Relaxed structures from a DFT study of these cases:
- Mg in place of one Cu atom 1.0 Å below the Al-terminated θ-CuAl2(001) surface
- Mg in place of one Cu atom 3.5 Å below the Al-terminated θ-CuAl2(001) surface

They can include metastable forms, forms that only their symmetry keeps from distorting, and reference structures, such as a clean host or a free molecule. Many lattices were held, and may come from another functional. Learned potentials proposed many of the starting structures, and made any amorphous part.

A slab (48 Al, 19 Cu and 1 Mg atoms), relaxed in rev-vdW-DF2 with the first 24 atoms held:
68
Lattice="8.5418 0 0 0 8.5418 0 0 0 25.7" pbc="T T F"
Al 2.135 0.783 5.5
Al 5.054 2.135 5.5
Al 7.758 2.135 5.5
Al 2.135 3.488 5.5
Al 6.406 5.054 5.5
Al 0.783 6.406 5.5
Al 3.488 6.406 5.5
Al 6.406 7.758 5.5
Cu 0 0 6.717
Cu 4.271 0 6.717
Cu 0 4.271 6.717
Cu 4.271 4.271 6.717
Al 6.406 0.783 7.934
Al 0.783 2.135 7.934
Al 3.488 2.135 7.934
Al 6.406 3.488 7.934
Al 2.135 5.054 7.934
Al 5.054 6.406 7.934
Al 7.758 6.406 7.934
Al 2.135 7.758 7.934
Cu 0 0 9.15
Cu 4.271 0 9.15
Cu 0 4.271 9.15
Cu 4.271 4.271 9.15
Al 5.063 2.131 10.339
Al 2.125 3.499 10.345
Al 3.485 6.402 10.332
Al 2.133 0.789 10.353
Al 7.782 2.145 10.377
Al 6.421 5.045 10.353
Al 0.771 6.405 10.364
Al 6.42 7.766 10.355
Cu 4.282 4.258 11.539
Cu 0.009 0.013 11.564
Cu 0.013 4.275 11.613
Cu 4.281 8.536 11.561
Al 6.431 0.805 12.744
Al 3.467 2.119 12.732
Al 5.087 6.391 12.725
Al 2.134 7.75 12.729
Al 0.765 2.153 12.821
Al 6.452 3.502 12.783
Al 2.145 5.028 12.768
Al 7.778 6.409 12.77
Cu 4.301 4.242 13.915
Cu 0.008 0.036 14.015
Cu 4.287 8.51 13.966
Cu 0.042 4.274 14.16
Al 0.858 6.48 15
Al 5.122 2.083 15.081
Al 3.549 6.329 15.117
Al 6.425 7.767 15.084
Al 2.181 0.708 15.152
Al 2.225 3.432 15.183
Al 6.419 5.07 15.184
Al 7.866 2.14 15.301
Cu 4.34 4.193 16.335
Cu 4.259 8.418 16.447
Cu 0.062 8.503 16.583
Mg 0.232 4.542 16.997
Al 2.061 7.228 17.358
Al 6.409 0.813 17.453
Al 1.271 1.929 17.487
Al 6.328 3.435 17.489
Al 7.16 6.71 17.545
Al 3.928 2.014 17.618
Al 4.603 6.288 17.745
Al 2.691 4.414 18.128

A slab (48 Al, 19 Cu and 1 Mg atoms), relaxed in rev-vdW-DF2 with the first 24 atoms held:
68
Lattice="8.5418 0 0 0 8.5418 0 0 0 25.7" pbc="T T F"
Al 2.135 0.783 5.5
Al 5.054 2.135 5.5
Al 7.758 2.135 5.5
Al 2.135 3.488 5.5
Al 6.406 5.054 5.5
Al 0.783 6.406 5.5
Al 3.488 6.406 5.5
Al 6.406 7.758 5.5
Cu 0 0 6.717
Cu 4.271 0 6.717
Cu 0 4.271 6.717
Cu 4.271 4.271 6.717
Al 6.406 0.783 7.934
Al 0.783 2.135 7.934
Al 3.488 2.135 7.934
Al 6.406 3.488 7.934
Al 2.135 5.054 7.934
Al 5.054 6.406 7.934
Al 7.758 6.406 7.934
Al 2.135 7.758 7.934
Cu 0 0 9.15
Cu 4.271 0 9.15
Cu 0 4.271 9.15
Cu 4.271 4.271 9.15
Al 2.128 0.786 10.353
Al 5.057 2.144 10.353
Al 7.772 2.141 10.362
Al 2.13 3.501 10.362
Al 6.412 5.042 10.361
Al 0.77 6.402 10.361
Al 3.485 6.399 10.353
Al 6.415 7.757 10.354
Cu 4.271 0.001 11.528
Cu 0.001 0.001 11.562
Cu 0 4.272 11.592
Cu 4.272 4.272 11.562
Al 6.425 0.822 12.725
Al 3.45 2.156 12.724
Al 5.092 6.39 12.724
Al 2.117 7.722 12.725
Al 0.743 2.151 12.804
Al 6.421 3.529 12.804
Al 2.123 5.016 12.804
Al 7.799 6.395 12.805
Cu 4.271 0.002 13.873
Cu 0.001 0.002 13.997
Cu 4.272 4.273 13.996
Cu 0.001 4.273 14.097
Al 2.136 0.817 15.069
Al 5.085 2.138 15.069
Al 3.459 6.41 15.071
Al 6.406 7.732 15.071
Al 7.833 2.181 15.284
Al 2.094 3.565 15.284
Al 6.452 4.985 15.283
Al 0.711 6.365 15.286
Cu 4.27 0.005 16.252
Cu 0 0.003 16.478
Cu 4.276 4.276 16.476
Al 6.321 0.576 17.503
Al 1.05 1.993 17.513
Al 3.701 2.057 17.503
Al 6.265 3.228 17.512
Al 2.287 5.316 17.517
Al 4.842 6.498 17.505
Al 7.493 6.555 17.514
Al 2.218 7.967 17.499
Mg 0.003 4.276 18.758

A slab (48 Al, 19 Cu and 1 Mg atoms), relaxed in rev-vdW-DF2 with the first 24 atoms held:
68
Lattice="8.5418 0 0 0 8.5418 0 0 0 25.7" pbc="T T F"
Al 2.135 0.783 5.5
Al 5.054 2.135 5.5
Al 7.758 2.135 5.5
Al 2.135 3.488 5.5
Al 6.406 5.054 5.5
Al 0.783 6.406 5.5
Al 3.488 6.406 5.5
Al 6.406 7.758 5.5
Cu 0 0 6.717
Cu 4.271 0 6.717
Cu 0 4.271 6.717
Cu 4.271 4.271 6.717
Al 6.406 0.783 7.934
Al 0.783 2.135 7.934
Al 3.488 2.135 7.934
Al 6.406 3.488 7.934
Al 2.135 5.054 7.934
Al 5.054 6.406 7.934
Al 7.758 6.406 7.934
Al 2.135 7.758 7.934
Cu 0 0 9.15
Cu 4.271 0 9.15
Cu 0 4.271 9.15
Cu 4.271 4.271 9.15
Al 2.131 0.783 10.367
Al 5.05 2.138 10.365
Al 7.758 2.132 10.367
Al 2.136 3.492 10.364
Al 6.404 5.054 10.363
Al 0.78 6.411 10.369
Al 3.489 6.405 10.363
Al 6.409 7.764 10.37
Cu -0.001 0.002 11.609
Cu 4.269 0.002 11.56
Cu 4.27 4.274 11.573
Cu 8.538 4.273 11.559
Al 6.322 0.83 12.705
Al 0.828 2.22 12.698
Al 7.712 6.327 12.703
Al 2.216 7.712 12.7
Al 3.515 2.134 12.771
Al 6.407 3.517 12.771
Al 2.129 5.025 12.77
Al 5.025 6.414 12.771
Cu 4.265 0.004 14.028
Cu 4.268 4.276 14.012
Cu 8.538 4.27 14.026
Mg 0 0.004 14.092
Al 5.026 2.138 15.22
Al 2.127 3.512 15.217
Al 6.406 5.045 15.215
Al 3.499 6.415 15.217
Al 2.265 0.833 15.326
Al 7.704 2.271 15.322
Al 0.82 6.273 15.321
Al 6.269 7.725 15.325
Cu 4.265 4.28 16.503
Cu 4.264 0.007 16.613
Cu 8.537 0.004 16.606
Cu 8.532 4.275 16.606
Al 6.399 0.891 17.518
Al 0.878 2.144 17.514
Al 7.652 6.409 17.516
Al 2.131 7.652 17.512
Al 3.518 2.179 17.577
Al 6.364 3.53 17.575
Al 2.158 5.013 17.581
Al 5.013 6.38 17.579
